Relaxed point defects in ZnSiAl8In10P20 (P1)

Each is one defect in a periodic cell, named by the atoms that it adds and removes. Nearby atoms may have rearranged, and its site needn't be the most stable one. Unless it was free, the lattice is the bulk crystal's, which may come from another functional.

One P vacancy (Al16In20P39Si2Zn2, charge +3), relaxed in r2SCAN+rVV10:
79
Lattice="5.9944 4.4795 8.4184 -7.5837 10.1399 0.0023 -7.587 -5.6648 8.4157" pbc="T T T"
In -2.997 2.466 0.866
P -0.739 1.614 1.527
P -3.848 4.407 2.25
In -5.338 8.653 2.946
P -6.807 6.595 3.171
P -2.904 7.931 3.537
Al -0.795 1.005 3.788
P -2.339 -0.78 3.93
In -7.538 2.222 4.205
In -4.606 12.347 4.199
P -6.229 10.436 4.513
In -3.808 3.504 4.636
P -5.256 1.426 4.882
Al -0.01 4.647 5.11
Al -10.617 4.735 5.099
P -1.432 2.794 5.186
Al -6.82 5.953 5.447
P -8.386 4.176 5.597
P 2.218 4.161 5.619
In -3.134 7.158 5.967
P -4.72 5.248 6.193
In -2.304 -1.665 6.313
P -11.369 6.39 6.649
P -0.798 6.291 6.688
Al -6.121 9.657 6.738
Al -9.085 -0.457 6.758
P -7.506 7.749 6.82
In 0.74 8.273 6.813
Al -5.347 0.791 7.151
Al -2.398 10.903 7.188
P -6.876 -1.001 7.344
P -3.903 9.112 7.346
In -1.513 2.023 7.593
In -12.092 2.055 7.634
P -3.196 0.131 7.871
In -8.349 3.217 7.941
P -0.204 10.295 7.885
In 2.261 3.203 7.983
P -9.814 1.183 8.262
P 0.771 1.174 8.259
Zn -7.571 -5.651 8.406
Zn -4.521 4.511 8.4
P -5.959 2.639 8.513
P -2.943 12.727 8.532
Si -11.43 5.723 8.811
Si -0.807 5.662 8.888
P -12.892 4.022 9.019
P -2.301 3.998 9.003
In -7.612 7.02 9.236
P -9.33 5.092 9.448
P 1.284 5.045 9.524
In -6.904 -2.017 9.676
In -3.904 8.169 9.702
P -5.371 6.078 9.929
Al -3.031 -0.737 10.039
Al -0.07 9.416 10.097
P -4.444 -2.681 10.162
P -1.457 7.441 10.161
Al -9.881 0.501 10.501
Al -6.852 10.677 10.526
In -5.984 1.407 10.638
P -8.415 8.912 10.663
In -3.119 11.911 10.904
P -7.761 -0.175 11.319
In -2.262 2.993 11.319
P -4.728 9.98 11.292
P -3.745 0.923 11.591
Al -9.695 4.377 11.632
Al 1.432 4.246 11.786
P 0.095 2.32 11.929
Al -5.028 5.904 12.169
P -3.196 4.747 12.927
In -8.424 8.032 13.018
P -9.826 5.909 13.32
P -6.051 7.325 13.647
Al -3.811 0.244 13.854
In -0.128 1.522 14.328
P -1.709 -0.399 14.62
P -4.441 2.076 15.227

One P vacancy (Al16In20P39Si2Zn2, charge -3), relaxed in r2SCAN+rVV10:
79
Lattice="5.9944 4.4795 8.4184 -7.5837 10.1399 0.0023 -7.587 -5.6648 8.4157" pbc="T T T"
In -3.003 2.487 0.831
P -0.729 1.634 1.544
Al -6.049 4.954 1.694
Al -2.269 6.167 2.131
P -3.831 4.412 2.29
In -9.082 7.423 2.518
In -5.267 8.68 2.972
P -6.75 6.617 3.225
P -2.892 7.957 3.552
Al -0.814 1.012 3.808
P -2.361 -0.795 3.945
In -4.592 12.359 4.205
P -6.23 10.44 4.521
In -3.785 3.456 4.672
P -5.286 1.405 4.88
Al -0.05 4.649 5.11
Al -10.606 4.714 5.097
P -1.421 2.754 5.243
Al -6.742 5.912 5.512
P -8.365 4.175 5.614
P 2.217 4.175 5.62
In -3.038 7.089 5.975
P -4.641 5.169 6.344
In 0.684 8.398 6.336
In -2.296 -1.655 6.356
P -11.394 6.379 6.63
P -0.732 6.282 6.726
Al -6.066 9.639 6.749
P -7.477 7.732 6.834
Al -5.314 0.744 7.162
Al -2.34 10.903 7.18
P -6.882 -1.029 7.309
P -3.844 9.084 7.334
In -12.113 2.025 7.605
P -3.134 0.17 7.859
In -1.515 2.408 7.872
P -0.177 10.246 7.89
In -8.364 3.196 7.963
In 2.264 3.201 8.004
P 0.8 1.141 8.219
P -9.829 1.145 8.267
Zn -7.561 -5.623 8.403
P -6.024 2.51 8.55
P -2.914 12.717 8.545
Zn -4.613 4.372 8.64
Si -11.397 5.709 8.823
Si -0.908 5.423 8.938
P -12.874 4.012 9.021
In -7.591 6.999 9.269
P -9.311 5.06 9.513
P 1.326 5.071 9.515
In -6.886 -1.99 9.669
In -3.823 8.172 9.731
Al -3.082 -0.666 10.05
P -5.331 6.151 9.996
P -4.432 -2.683 10.155
P -1.387 7.484 10.163
Al 0.697 0.587 10.493
In -2.637 3.402 10.509
P -8.441 8.919 10.674
In -6.087 1.715 10.946
P -7.728 -0.193 11.301
P -4.753 10.006 11.299
P -3.753 0.999 11.558
P -0.138 2.435 11.715
Al 1.392 4.224 11.741
Al -9.156 4.237 11.787
Al -5.357 5.503 12.256
P -6.928 3.701 12.358
In -1.617 6.665 12.582
P -3.231 4.742 12.874
In -8.42 8.001 13.043
P -9.86 5.897 13.306
P -6.031 7.306 13.624
Al -3.823 0.309 13.799
In -0.196 1.579 14.14
P -1.72 -0.379 14.601
Al -3.105 4.012 15.093
P -4.485 2.091 15.239

One P vacancy (Al16In20P39Si2Zn2, charge +1), relaxed in r2SCAN+rVV10:
79
Lattice="5.9944 4.4795 8.4184 -7.5837 10.1399 0.0023 -7.587 -5.6648 8.4157" pbc="T T T"
In -2.986 2.519 0.819
P -0.749 1.65 1.582
P -3.839 4.408 2.266
In -5.298 8.652 2.94
P -6.803 6.584 3.149
Al -4.544 -0.218 3.357
P -2.91 7.964 3.506
Al -0.799 1.027 3.849
P -2.333 -0.773 3.953
In -4.579 12.345 4.198
P -6.229 10.44 4.507
In -3.816 3.481 4.633
P -5.279 1.418 4.883
Al -10.604 4.698 5.09
Al -0.029 4.699 5.089
P -1.444 2.829 5.298
Al -6.823 5.967 5.425
P -8.37 4.175 5.609
P 2.222 4.194 5.577
In -3.093 7.189 5.932
P -4.701 5.273 6.161
In -2.276 -1.641 6.342
In 0.699 8.445 6.352
P -0.775 6.322 6.685
P -11.332 6.384 6.658
Al -6.12 9.681 6.732
P -7.487 7.759 6.837
Al -5.351 0.772 7.153
Al -2.355 10.934 7.176
P -6.868 -1.025 7.327
P -3.893 9.147 7.341
In -12.124 2.024 7.601
In -1.531 2.17 7.766
P -3.174 0.185 7.904
P -0.203 10.247 7.885
In -8.384 3.201 7.961
In 2.303 3.245 7.954
P -9.826 1.141 8.221
P 0.776 1.223 8.273
Zn -5.03 4.576 8.319
Zn -7.559 -5.605 8.44
P -6.014 2.528 8.549
P -2.921 12.75 8.537
Si -11.382 5.697 8.842
Si -0.784 5.576 8.859
P -12.876 4.016 9.009
In -7.612 6.979 9.255
P -9.303 5.051 9.519
P 1.324 5.058 9.517
In -6.889 -1.986 9.689
In -3.871 8.164 9.684
P -5.328 6.129 9.973
Al -3.047 -0.732 10.065
P -1.447 7.382 10.142
Al -0.057 9.382 10.065
P -4.435 -2.689 10.153
Al -9.865 0.506 10.511
Al -6.832 10.646 10.523
P -8.418 8.899 10.685
In -6.136 1.762 10.941
In -3.108 11.92 10.903
P -7.735 -0.173 11.284
In -2.254 2.98 11.265
P -4.705 9.976 11.288
P -3.799 0.953 11.544
Al -9.177 4.243 11.784
P 0.114 2.327 11.887
Al -5.394 5.471 12.219
P -6.951 3.692 12.374
In -1.59 6.695 12.611
P -3.216 4.755 12.837
In -8.4 7.974 13.065
P -9.861 5.899 13.306
P -6.006 7.281 13.612
Al -3.791 0.304 13.84
In -0.113 1.508 14.318
P -1.703 -0.397 14.619
Al -3.087 3.974 15.1
P -4.492 2.084 15.227

One P vacancy (Al16In20P39Si2Zn2, charge -1), loosely relaxed in r2SCAN+rVV10:
79
Lattice="5.9944 4.4795 8.4184 -7.5837 10.1399 0.0023 -7.587 -5.6648 8.4157" pbc="T T T"
Zn 0.002 0.058 0.063
In -3.005 2.499 0.825
P -0.759 1.661 1.636
Al -6.019 4.995 1.665
P -3.813 4.429 2.272
In -5.283 8.698 2.963
P -6.782 6.648 3.17
P -2.893 7.98 3.486
Al -0.828 1.069 3.927
P -2.352 -0.756 3.957
In -4.592 12.355 4.233
P -6.242 10.456 4.536
In -3.787 3.474 4.645
P -5.28 1.421 4.884
Al -10.587 4.677 5.083
Al -0.069 4.7 5.152
Al -6.803 5.961 5.431
P -1.468 2.813 5.466
P -8.348 4.154 5.597
P 2.191 4.176 5.629
In -3.043 7.194 5.925
P -4.676 5.282 6.16
In -2.299 -1.702 6.321
P -11.353 6.334 6.644
P -0.726 6.416 6.678
P -7.488 7.747 6.832
Al -6.126 9.689 6.763
Al -5.344 0.732 7.148
Al -2.351 10.949 7.182
P -6.882 -1.046 7.315
P -3.885 9.153 7.326
In -12.094 2.04 7.587
P -3.216 0.045 7.882
P -0.177 10.286 7.873
In -1.712 2.161 8.045
In -8.346 3.188 7.954
In 2.213 3.247 8.018
P -9.797 1.122 8.178
P 0.712 1.202 8.275
Zn -4.963 4.561 8.33
P -2.969 12.755 8.54
P -5.979 2.508 8.558
Si -11.38 5.679 8.835
Si -0.93 5.646 8.88
P -12.876 4.007 9.012
In -7.589 6.99 9.257
P -9.287 5.048 9.507
P 1.267 5.121 9.52
In -6.899 -1.989 9.69
In -3.81 8.209 9.691
P -5.286 6.165 9.947
Al -3.086 -0.775 10.076
P -4.452 -2.735 10.168
P -1.382 7.54 10.158
Al -9.84 0.511 10.491
Al -6.838 10.667 10.531
P -8.426 8.896 10.692
In -2.277 2.907 10.836
In -3.104 11.947 10.917
In -6.096 1.719 10.962
P -7.738 -0.191 11.313
P -4.703 9.995 11.297
P -3.792 0.885 11.591
Al 1.416 4.263 11.749
Al -9.151 4.251 11.776
P 0.059 2.339 11.87
Al -5.325 5.461 12.177
P -6.915 3.715 12.33
In -1.59 6.67 12.552
P -3.156 4.658 12.688
In -8.387 7.976 13.07
P -9.855 5.901 13.305
P -5.98 7.258 13.584
Al -3.813 0.268 13.86
In -0.128 1.505 14.27
P -1.706 -0.412 14.645
In -6.864 2.813 14.727
Al -3.069 3.962 14.998
P -4.475 2.088 15.224

One P vacancy (Al16In20P39Si2Zn2, charge +2, atomic moments summing to 0.4 μB), relaxed in r2SCAN+rVV10:
79
Lattice="5.9944 4.4795 8.4184 -7.5837 10.1399 0.0023 -7.587 -5.6648 8.4157" pbc="T T T"
P -0.757 1.642 1.525
Al -2.293 6.158 2.094
P -3.849 4.4 2.252
In -5.334 8.648 2.946
P -6.799 6.574 3.132
Al -4.57 -0.225 3.387
P -2.92 7.923 3.541
Al -0.798 1.005 3.779
P -2.343 -0.783 3.932
In -7.537 2.221 4.196
In -4.605 12.345 4.202
P -6.232 10.431 4.511
In -3.811 3.498 4.637
P -5.265 1.425 4.927
Al -0.028 4.648 5.118
Al -10.608 4.712 5.1
P -1.435 2.78 5.191
Al -6.813 5.948 5.424
P -8.375 4.169 5.603
P 2.22 4.171 5.618
In -3.11 7.138 5.976
P -4.723 5.243 6.197
In -2.303 -1.671 6.316
P -0.762 6.326 6.663
P -11.355 6.37 6.661
Al -6.113 9.654 6.739
Al -9.09 -0.48 6.758
P -7.501 7.744 6.812
Al -5.36 0.796 7.218
Al -2.363 10.902 7.196
P -3.891 9.111 7.345
P -6.875 -1.007 7.352
In -12.11 2.026 7.635
In -1.513 2.027 7.601
P -0.174 10.229 7.803
P -3.192 0.126 7.878
In -8.332 3.211 7.955
In 2.266 3.211 7.983
P -9.813 1.178 8.263
P 0.777 1.173 8.263
Zn -7.573 -5.635 8.425
Zn -4.547 4.5 8.409
P -2.937 12.728 8.537
P -5.969 2.628 8.61
Si -11.422 5.704 8.831
Si -0.788 5.686 8.859
P -12.892 4.009 9.021
P -2.295 4.018 8.992
In -7.626 7.017 9.236
In 2.967 6.965 9.243
P 1.284 5.049 9.535
P -9.318 5.076 9.473
In -6.899 -1.991 9.692
In -3.9 8.163 9.704
P -5.379 6.088 9.935
Al -0.051 9.397 10.028
Al -3.066 -0.722 10.053
P -4.447 -2.689 10.165
P -1.449 7.442 10.154
Al -6.855 10.673 10.532
P -8.436 8.919 10.669
In -6.082 1.623 10.902
In -3.118 11.905 10.905
P -7.763 -0.181 11.326
In -2.262 2.995 11.319
P -4.73 9.973 11.298
P -3.765 0.944 11.601
Al -9.579 4.33 11.68
P 0.098 2.319 11.937
Al -5.091 5.81 12.185
P -3.187 4.751 12.93
In -8.42 8.018 13.026
P -9.836 5.907 13.324
P -6.048 7.307 13.647
Al -3.793 0.268 13.865
In -0.119 1.515 14.341
P -1.698 -0.408 14.627
In -6.854 2.727 14.694
P -4.47 2.083 15.221

One P vacancy (Al16In20P39Si2Zn2, charge -2, atomic moments summing to 0.5 μB), loosely relaxed in r2SCAN+rVV10:
79
Lattice="5.9944 4.4795 8.4184 -7.5837 10.1399 0.0023 -7.587 -5.6648 8.4157" pbc="T T T"
P -0.747 1.644 1.578
Al -6.032 4.974 1.668
P -3.82 4.42 2.266
In -5.276 8.693 2.97
P -6.776 6.639 3.174
P -2.892 7.977 3.519
P -2.351 -0.774 3.949
Al -0.819 1.046 3.856
In -4.591 12.36 4.224
P -6.238 10.452 4.529
In -3.782 3.454 4.632
P -5.285 1.41 4.882
Al -10.593 4.69 5.091
Al -0.066 4.686 5.13
P -1.444 2.786 5.336
Al -6.79 5.952 5.44
P -8.353 4.165 5.608
P 2.195 4.175 5.63
In -3.032 7.169 5.951
P -4.666 5.254 6.178
In -2.297 -1.683 6.335
P -11.36 6.345 6.648
P -0.725 6.37 6.699
P -7.48 7.74 6.83
Al -6.119 9.685 6.765
Al -5.323 0.726 7.151
Al -2.352 10.933 7.181
P -6.881 -1.039 7.32
P -3.881 9.135 7.333
In -12.103 2.034 7.596
P -3.175 0.097 7.871
P -0.181 10.27 7.874
In -1.688 2.314 7.962
In -8.345 3.187 7.962
In 2.212 3.223 8.014
P -9.814 1.14 8.238
P 0.707 1.189 8.257
Zn -7.574 -5.622 8.44
Zn -4.901 4.522 8.364
P -2.962 12.741 8.538
P -5.982 2.5 8.556
Si -11.378 5.69 8.835
Si -0.952 5.544 8.904
P -12.87 4.01 9.019
In 2.975 6.955 9.243
In -7.573 6.984 9.259
P -9.288 5.049 9.514
P 1.265 5.088 9.525
In -6.893 -1.99 9.686
In -3.802 8.197 9.706
P -5.275 6.146 9.961
Al -3.076 -0.73 10.064
P -4.438 -2.713 10.165
P -1.379 7.506 10.16
Al -9.844 0.511 10.528
Al 0.725 0.545 10.517
P -8.423 8.891 10.683
In -2.349 3.111 10.776
In -3.106 11.927 10.917
In -6.067 1.722 10.965
P -7.723 -0.182 11.306
P -4.722 9.99 11.295
P -3.758 0.925 11.588
P 0.004 2.353 11.844
Al -9.146 4.245 11.781
Al 1.408 4.236 11.754
Al -5.328 5.476 12.214
P -6.911 3.715 12.335
In -1.605 6.666 12.57
P -3.195 4.707 12.824
In -8.4 7.983 13.06
P -9.856 5.896 13.305
P -6.001 7.277 13.597
Al -3.818 0.28 13.84
In -0.142 1.523 14.242
P -1.711 -0.404 14.625
In -6.878 2.781 14.727
Al -3.091 3.986 15.073
P -4.481 2.086 15.234

One Zn vacancy (Al16In20P40Si2Zn, charge -2), loosely relaxed in r2SCAN+rVV10:
79
Lattice="5.9944 4.4795 8.4184 -7.5837 10.1399 0.0023 -7.587 -5.6648 8.4157" pbc="T T T"
In -2.914 2.443 0.861
P -0.674 1.454 1.414
P -3.827 4.396 2.244
In -5.31 8.715 2.858
P -6.795 6.617 3.144
P -2.925 7.982 3.496
Al -0.802 1.041 3.705
P -2.344 -0.781 3.919
In -4.587 12.34 4.197
P -6.25 10.443 4.505
In -3.818 3.501 4.628
P -5.278 1.414 4.889
Al -10.625 4.694 5.087
Al -0.025 4.693 5.084
P -1.429 2.803 5.179
Al -6.817 5.969 5.416
P -8.376 4.178 5.601
P 2.211 4.183 5.597
In -3.108 7.178 5.908
P -4.715 5.266 6.184
In -2.311 -1.696 6.296
Al -9.103 -0.49 6.746
P -11.354 6.351 6.669
P -0.759 6.364 6.663
Al -6.106 9.66 6.728
P -7.499 7.748 6.831
Al -5.362 0.764 7.175
Al -2.387 10.984 7.214
P -6.883 -1.034 7.349
P -3.88 9.13 7.335
In -1.506 2.038 7.591
In -12.15 2.129 7.645
P -3.181 0.121 7.863
P -0.194 10.282 7.874
In -8.331 3.217 7.974
In 2.348 3.2 7.967
P -9.84 1.187 8.253
P 0.785 1.184 8.261
Zn -4.576 4.513 8.408
P -5.948 2.586 8.533
P -2.823 12.887 8.491
Si -0.786 5.692 8.849
Si -11.392 5.648 8.859
P -2.298 4.02 9.007
P -13.024 4.124 8.962
In -7.6 6.977 9.26
P 1.288 5.041 9.517
P -9.282 5.054 9.529
In -6.939 -2.088 9.702
In -3.9 8.167 9.694
P -5.332 6.115 9.956
P -4.427 -2.695 10.15
Al -3.052 -0.725 10.058
Al -0.041 9.433 10.061
P -1.436 7.456 10.158
Al -9.865 0.515 10.523
Al -6.866 10.658 10.533
P -8.43 8.893 10.69
In -3.109 11.939 10.792
In -6.114 1.746 10.906
P -7.73 -0.182 11.274
P -4.719 9.994 11.285
In -2.293 2.992 11.358
P -3.798 0.935 11.577
Al -9.16 4.243 11.791
Al 1.418 4.232 11.781
P 0.081 2.297 11.955
Al -5.396 5.498 12.217
P -6.928 3.686 12.359
In -1.593 6.679 12.616
P -3.244 4.773 12.926
In -8.466 8.041 13.119
P -9.865 5.891 13.308
P -6.042 7.292 13.604
Al -3.743 0.266 13.867
In -0.199 1.409 14.368
P -1.757 -0.49 14.822
In -6.86 2.807 14.766
P -4.486 2.073 15.252

One Zn vacancy (Al16In20P40Si2Zn, charge -1, atomic moments summing to 0.5 μB), loosely relaxed in r2SCAN+rVV10:
79
Lattice="5.9944 4.4795 8.4184 -7.5837 10.1399 0.0023 -7.587 -5.6648 8.4157" pbc="T T T"
P -0.682 1.515 1.376
P -3.816 4.386 2.245
In -5.291 8.69 2.854
P -6.788 6.607 3.148
P -2.912 7.977 3.499
Al -0.773 0.957 3.693
P -2.347 -0.805 3.914
In -4.588 12.345 4.198
P -6.227 10.422 4.498
In -3.816 3.496 4.63
P -5.275 1.417 4.888
P -1.416 2.774 5.117
Al -10.62 4.695 5.089
Al -0.026 4.678 5.073
Al -6.815 5.963 5.426
P -8.373 4.176 5.603
P 2.203 4.173 5.609
In -3.11 7.182 5.912
P -4.707 5.266 6.184
In -2.301 -1.698 6.307
In 0.694 8.477 6.344
Al -9.113 -0.47 6.737
P -11.35 6.353 6.669
P -0.764 6.353 6.652
Al -6.103 9.651 6.734
P -7.496 7.745 6.845
Al -5.349 0.781 7.175
Al -2.388 10.989 7.236
P -6.883 -1.004 7.328
P -3.878 9.135 7.343
In -1.502 2.029 7.557
In -12.156 2.126 7.658
P -3.173 0.12 7.867
P -0.199 10.285 7.885
In -8.324 3.224 7.977
In 2.337 3.187 7.979
P -9.841 1.2 8.254
P 0.776 1.173 8.26
Zn -4.574 4.514 8.41
P -5.943 2.59 8.54
P -2.824 12.914 8.509
Si -0.794 5.686 8.84
Si -11.39 5.654 8.861
P -2.296 4.005 8.982
P -13.035 4.139 8.974
In 3.023 6.924 9.231
In -7.603 6.982 9.282
P 1.277 5.029 9.517
P -9.286 5.058 9.534
In -6.887 -2.039 9.662
In -3.9 8.156 9.694
P -5.336 6.112 9.958
Al -3.044 -0.722 10.069
Al -0.038 9.418 10.063
P -4.418 -2.691 10.154
P -1.437 7.447 10.153
Al -9.86 0.512 10.515
Al -6.866 10.655 10.54
P -8.432 8.896 10.735
In -3.105 11.913 10.799
In -6.113 1.748 10.909
P -7.727 -0.193 11.264
In -2.298 2.995 11.345
P -4.72 9.984 11.283
P -3.794 0.935 11.585
Al -9.163 4.248 11.793
Al 1.415 4.233 11.786
P 0.074 2.299 11.951
Al -5.399 5.493 12.218
P -6.937 3.687 12.359
In -1.592 6.68 12.615
P -3.244 4.776 12.915
In -8.455 8.015 13.165
P -9.873 5.894 13.329
P -6.038 7.292 13.621
Al -3.792 0.282 13.879
In -0.172 1.445 14.37
P -1.774 -0.43 14.829
P -4.51 2.101 15.238

One Al vacancy (Al15In20P40Si2Zn2, charge -3), relaxed in r2SCAN+rVV10:
79
Lattice="5.9944 4.4795 8.4184 -7.5837 10.1399 0.0023 -7.587 -5.6648 8.4157" pbc="T T T"
In -3.003 2.493 0.839
P -0.737 1.654 1.535
P -3.837 4.429 2.265
In -5.299 8.682 2.941
P -6.795 6.607 3.169
P -2.901 7.986 3.508
Al -0.797 1.017 3.786
P -2.345 -0.775 3.948
P -6.225 10.458 4.518
In -3.811 3.492 4.643
P -5.282 1.423 4.872
Al -10.621 4.699 5.106
Al -0.005 4.686 5.057
P -1.419 2.81 5.201
Al -6.826 5.977 5.46
P -8.375 4.182 5.62
P 2.235 4.187 5.567
In -3.103 7.167 5.922
P -4.713 5.263 6.199
In -2.359 -1.583 6.418
Al -9.079 -0.477 6.734
P -0.751 6.347 6.658
P -11.339 6.352 6.688
Al -6.135 9.662 6.744
P -7.528 7.756 6.845
Al -2.368 10.942 7.149
Al -5.254 0.768 7.177
P -6.859 -1.001 7.334
P -3.891 9.13 7.336
In -1.631 1.934 7.607
In -12.106 2.016 7.584
In 2.226 3.204 7.918
P -0.205 10.245 7.868
In -8.303 3.249 8.012
P -3.227 0.066 8.074
P -9.797 1.183 8.262
P 0.741 1.176 8.271
Zn -7.584 -5.621 8.393
Zn -4.571 4.489 8.434
P -5.942 2.568 8.549
P -2.969 12.739 8.527
Si -0.813 5.67 8.847
Si -11.448 5.709 8.898
P -12.901 3.97 8.989
P -2.292 3.991 9.031
In -7.645 7.102 9.341
P 1.279 5.048 9.512
P -9.32 5.084 9.521
In -6.763 -2.02 9.693
In -3.915 8.155 9.704
P -5.362 6.115 9.942
P -4.314 -2.607 10.094
Al -0.057 9.425 10.07
P -1.443 7.451 10.151
Al -9.828 0.517 10.531
Al -6.912 10.57 10.549
P -8.618 9.001 10.619
In -3.123 11.924 10.91
In -5.977 1.749 10.96
P -7.687 -0.16 11.259
P -4.715 9.988 11.299
In -2.359 2.903 11.391
P -3.731 0.814 11.495
Al 1.418 4.233 11.78
Al -9.17 4.284 11.779
P 0.09 2.305 11.914
Al -5.385 5.503 12.204
P -6.944 3.711 12.338
In -12.159 6.715 12.479
In -1.595 6.684 12.624
P -3.236 4.786 12.924
In -8.406 8.061 12.924
P -9.862 5.942 13.297
P -6.031 7.289 13.606
Al -3.813 0.362 13.765
In -0.105 1.503 14.336
P -1.731 -0.393 14.594
In -6.87 2.795 14.718
P -4.491 2.097 15.264

One Al vacancy (Al15In20P40Si2Zn2, charge -2, atomic moments summing to 0.5 μB), relaxed in r2SCAN+rVV10:
79
Lattice="5.9944 4.4795 8.4184 -7.5837 10.1399 0.0023 -7.587 -5.6648 8.4157" pbc="T T T"
P -0.753 1.641 1.537
P -3.83 4.415 2.243
In -5.299 8.672 2.944
P -6.797 6.606 3.174
Al -4.562 -0.233 3.372
P -2.902 7.973 3.503
Al -0.797 1.012 3.797
P -2.346 -0.773 4.002
P -6.225 10.451 4.517
In -3.813 3.499 4.632
P -5.279 1.429 4.879
Al -10.621 4.7 5.099
Al -0.004 4.686 5.065
P -1.424 2.811 5.201
Al -6.833 5.977 5.463
P -8.381 4.183 5.616
P 2.238 4.16 5.557
In -6.095 -2.973 5.922
In -3.1 7.172 5.92
P -4.715 5.271 6.186
In -2.357 -1.609 6.476
Al -9.079 -0.492 6.723
P -11.344 6.344 6.698
P -0.748 6.351 6.656
Al -6.133 9.666 6.748
P -7.528 7.76 6.868
Al -5.306 0.788 7.181
Al -2.365 10.935 7.159
P -6.866 -1.008 7.342
P -3.891 9.13 7.336
In -12.11 2.006 7.589
In -1.607 1.977 7.617
In 2.237 3.204 7.928
P -0.202 10.235 7.868
In -8.336 3.252 8.001
P -3.253 0.133 8.082
P -9.801 1.168 8.251
P 0.741 1.18 8.276
Zn -7.583 -5.636 8.411
Zn -4.589 4.519 8.421
P -5.965 2.601 8.526
P -2.968 12.734 8.544
Si -0.802 5.692 8.845
Si -11.461 5.698 8.905
P -12.903 3.958 8.992
P -2.302 4.031 9.008
In 2.994 6.965 9.218
In -7.68 7.1 9.354
P 1.285 5.049 9.514
P -9.334 5.08 9.526
In -6.777 -2.042 9.696
In -3.913 8.161 9.702
P -5.381 6.136 9.942
P -4.326 -2.616 10.094
Al -0.054 9.427 10.073
P -1.442 7.459 10.154
Al -9.829 0.508 10.523
Al -6.91 10.584 10.557
P -8.633 9.023 10.663
In -6.025 1.744 10.901
In -3.125 11.931 10.937
P -7.688 -0.178 11.259
P -4.719 9.991 11.297
In -2.29 2.98 11.354
P -3.705 0.896 11.459
Al -9.167 4.263 11.777
P 0.11 2.316 11.922
Al -5.383 5.496 12.193
P -6.93 3.695 12.332
In -12.147 6.686 12.478
In -1.593 6.69 12.621
P -3.234 4.783 12.916
In -8.381 8.03 12.945
P -9.848 5.925 13.301
P -6.012 7.276 13.61
Al -3.774 0.275 13.755
P -1.701 -0.414 14.602
In -6.869 2.79 14.715
P -4.477 2.068 15.197

One Si vacancy (Al16In20P40SiZn2, charge -4), relaxed in r2SCAN+rVV10:
79
Lattice="5.9944 4.4795 8.4184 -7.5837 10.1399 0.0023 -7.587 -5.6648 8.4157" pbc="T T T"
In -2.957 2.495 0.85
P -0.692 1.657 1.51
P -3.845 4.424 2.254
In -5.344 8.696 2.777
P -6.807 6.582 3.19
P -2.934 8.018 3.49
Al -0.759 1.021 3.756
P -2.328 -0.75 3.92
In -7.594 2.237 4.245
P -6.205 10.452 4.488
In -3.827 3.498 4.632
P -5.275 1.409 4.892
Al -0.026 4.701 5.076
Al -10.664 4.788 5.094
P -1.43 2.805 5.181
Al -6.856 5.945 5.463
P -8.417 4.173 5.647
P 2.202 4.185 5.617
In -5.966 -3.044 5.926
In -3.12 7.172 5.864
P -4.723 5.258 6.193
In -9.964 8.315 6.284
P -11.331 6.283 6.735
P -0.77 6.354 6.665
Al -6.133 9.635 6.695
Al -9.072 -0.47 6.766
P -7.517 7.736 6.86
Al -2.364 10.921 7.147
Al -5.343 0.734 7.186
P -6.865 -1.064 7.326
P -3.895 9.116 7.304
In -1.557 1.989 7.59
In -12.18 2.139 7.685
P -3.18 0.061 7.875
P -0.203 10.242 7.871
In 2.237 3.212 7.958
In -8.36 3.311 8.105
P -9.833 1.191 8.247
P 0.754 1.159 8.241
Zn -15.049 4.424 8.443
Zn -4.594 4.495 8.426
P -5.948 2.559 8.515
P -2.98 12.721 8.522
Si -0.803 5.689 8.847
P -2.299 4.009 8.996
P -12.806 4.136 8.989
In -7.682 6.839 9.292
P -9.424 5.066 9.531
P 1.284 5.069 9.526
In -6.739 -1.975 9.744
In -3.898 8.15 9.663
P -5.322 6.118 9.96
P -4.384 -2.723 10.095
Al -3.143 -0.765 10.121
Al -0.071 9.431 10.07
P -1.434 7.442 10.171
Al -9.88 0.56 10.517
Al -6.886 10.637 10.519
P -8.451 8.884 10.656
In -6.113 1.771 10.906
In -3.117 11.907 10.901
P -4.728 9.964 11.235
P -7.759 -0.146 11.283
In -2.291 3.031 11.373
P -3.788 0.992 11.594
Al -9.112 4.274 11.688
Al 1.429 4.234 11.78
P 0.078 2.317 11.905
Al -5.389 5.512 12.224
P -6.909 3.69 12.39
In -4.573 -3.395 12.487
P -3.235 4.798 12.948
In -8.412 7.974 13.048
P -9.869 5.881 13.287
P -6.012 7.296 13.621
Al -3.797 0.29 13.858
P -1.706 -0.399 14.621
In -6.862 2.791 14.761
P -4.471 2.085 15.262
